Relaxed surfaces of Hf3Zn3N (Fd-3m)

Miller indices refer to the conventional cell with roughly a = 11.9 Å. A slab's termination, or an adsorbate's site, needn't be the most stable one. Unless it was free, the lattice is the bulk crystal's, which may come from another functional.

A (210) slab (48 Hf, 16 N and 48 Zn atoms), relaxed in r2SCAN with the first 46 atoms held:
112
Lattice="11.9412 0 0 -5.9706 13.3506 0 0 0 27.0742" pbc="T T F"
Zn 6.49 3.773 11.505
Hf -5.236 12.683 11.535
Hf 2.251 12.683 11.535
Zn 0.519 8.243 11.564
Hf 7.463 6.686 11.874
Zn -2.466 11.377 11.97
Hf 1.493 2.342 12.191
N 2.985 4.005 12.202
Zn 8.956 4.005 12.202
Hf 4.478 5.669 12.213
Zn 0 10.681 12.202
N 5.971 10.681 12.202
Zn 2.466 9.984 12.434
Hf 10.449 1.324 12.531
Zn -0.519 13.118 12.84
Zn -0.519 4.237 12.899
Hf -2.251 8.678 12.87
Hf 5.236 8.678 12.87
Hf 4.478 2.681 13.209
Zn 2.466 7.372 13.305
Zn 2.985 0 13.537
N 8.956 0 13.537
Hf 7.463 1.664 13.548
Zn 0 6.675 13.537
N 5.971 6.675 13.537
Hf 4.478 11.687 13.527
Zn -2.466 5.978 13.769
Hf -4.478 10.67 13.866
Zn 0.519 0.232 14.234
Hf 2.251 4.673 14.205
Hf 6.705 4.673 14.205
Zn 0.519 9.113 14.175
Hf 1.493 12.026 14.544
Zn 9.475 3.367 14.64
Zn 0 2.67 14.872
N 5.971 2.67 14.872
Hf 7.463 7.682 14.862
N -2.985 9.345 14.872
Zn 2.985 9.345 14.872
Hf -1.493 11.009 14.883
Zn 2.466 1.973 15.104
Hf 4.478 6.665 15.201
Hf 5.236 0.668 15.54
Hf 9.69 0.668 15.54
Zn -0.519 5.108 15.51
Zn 5.451 9.578 15.569
Zn -0.501 2.48 7.566
Hf -1.368 5.341 7.982
Zn -3.662 10.096 8.086
Hf 1.429 4.272 8.309
Zn 5.954 9.41 8.338
Zn 9.146 2.781 8.377
N 0.237 9.269 8.546
Zn 3.612 8.566 8.573
Hf 0.823 7.368 8.82
Zn 6.584 11.881 8.831
Hf 8.209 7.412 8.933
Hf 1.464 1.327 9.19
Zn 3.504 6.042 9.243
Hf 1.598 10.446 9.488
Hf 10.39 0.264 9.578
N 0.012 5.355 9.608
Zn 5.969 5.393 9.645
Zn -2.988 12.022 9.562
Zn 8.415 4.746 9.734
Hf -1.43 9.413 9.68
N 3.05 11.99 9.686
Hf -0.749 3.327 10.228
Hf 3.698 3.362 10.2
Zn 5.478 7.763 10.201
Zn -0.528 12.291 10.254
Hf 4.54 10.685 10.462
Zn 8.414 2.047 10.691
N -0.005 1.322 10.843
Hf -1.47 6.42 10.845
N -2.929 8.049 10.84
Zn 2.994 7.992 10.927
Hf 7.498 9.631 10.931
Zn 5.986 1.38 10.975
Zn 3.531 0.658 11.073
Hf 1.489 5.359 11.206
Hf -1.512 7.993 15.896
Zn -3.52 12.706 15.987
Zn 5.947 11.991 16.105
Hf 4.434 3.712 16.185
N 2.91 5.341 16.194
Hf 1.489 6.993 16.151
N 0.035 12.05 16.223
Zn 8.942 5.235 16.324
Zn 3.492 11.267 16.445
Hf 7.414 2.7 16.523
Zn 0.562 1.086 16.87
Hf 0.773 10.029 16.884
Zn 6.464 5.477 16.972
Hf -3.701 10.014 16.975
Hf 1.44 3.974 17.27
Zn 3.492 8.691 17.311
N 8.898 1.486 17.437
Hf 10.448 2.905 17.397
Zn 5.964 7.895 17.392
Zn 3.014 1.443 17.48
N 0.037 7.958 17.454
Hf 1.55 13.166 17.474
Zn 8.446 7.23 17.725
Hf -1.451 11.959 17.893
Zn 5.35 1.552 18.114
Hf 3.679 5.975 18.091
Hf -0.72 5.984 18.187
N -2.709 10.558 18.667
Hf -1.393 9.014 18.77
Hf 1.464 7.872 19.072
Zn 0.844 10.793 19.386

A (100) slab (24 Hf, 8 N and 24 Zn atoms), relaxed in r2SCAN with the first 21 atoms held:
56
Lattice="8.4437 0 0 0 8.4437 0 0 0 26.183" pbc="T T F"
Hf 2.111 4.222 11.243
Zn 4.956 4.222 11.459
Zn 7.709 4.222 11.459
N 2.111 2.111 11.978
Zn 6.333 2.111 11.978
N 2.111 6.333 11.978
Zn 6.333 6.333 11.978
Zn 4.956 0 12.497
Zn 7.709 0 12.497
Hf 2.111 0 12.712
Hf 0.536 2.647 13.471
Hf 3.686 2.647 13.471
Hf 0.536 5.797 13.471
Hf 3.686 5.797 13.471
Hf 6.333 4.222 14.229
Zn 6.333 1.376 14.444
Zn 6.333 7.067 14.444
Zn 0 0 14.963
Zn 4.222 0 14.963
N 0 4.222 14.963
N 4.222 4.222 14.963
Hf 4.732 1.502 7.565
Hf 7.934 1.502 7.565
Hf 4.732 6.942 7.565
Hf 7.934 6.942 7.565
Hf 2.111 0 8.268
Zn 2.111 2.841 8.325
Zn 2.111 5.603 8.325
N 4.271 0 9.032
N 8.395 0 9.032
Zn 0.077 4.222 8.972
Zn 4.144 4.222 8.972
Zn 6.333 2.867 9.47
Zn 6.333 5.576 9.47
Hf 6.333 0 9.791
Hf 0.55 1.593 10.442
Hf 3.672 1.593 10.442
Hf 0.55 6.851 10.442
Hf 3.672 6.851 10.442
Zn 2.111 1.374 15.389
Zn 2.111 7.07 15.389
Hf 2.111 4.222 15.606
Hf 4.715 2.621 16.526
Hf 7.95 2.621 16.526
Hf 4.715 5.823 16.526
Hf 7.95 5.823 16.526
Hf 6.333 0 17.308
Zn 0.77 0 17.396
Zn 3.451 0 17.396
Zn 2.111 2.129 17.809
N 6.333 2.171 17.812
Zn 2.111 6.314 17.809
N 6.333 6.272 17.812
Zn 0.839 4.222 18.387
Zn 3.383 4.222 18.387
Hf 6.333 4.222 18.509
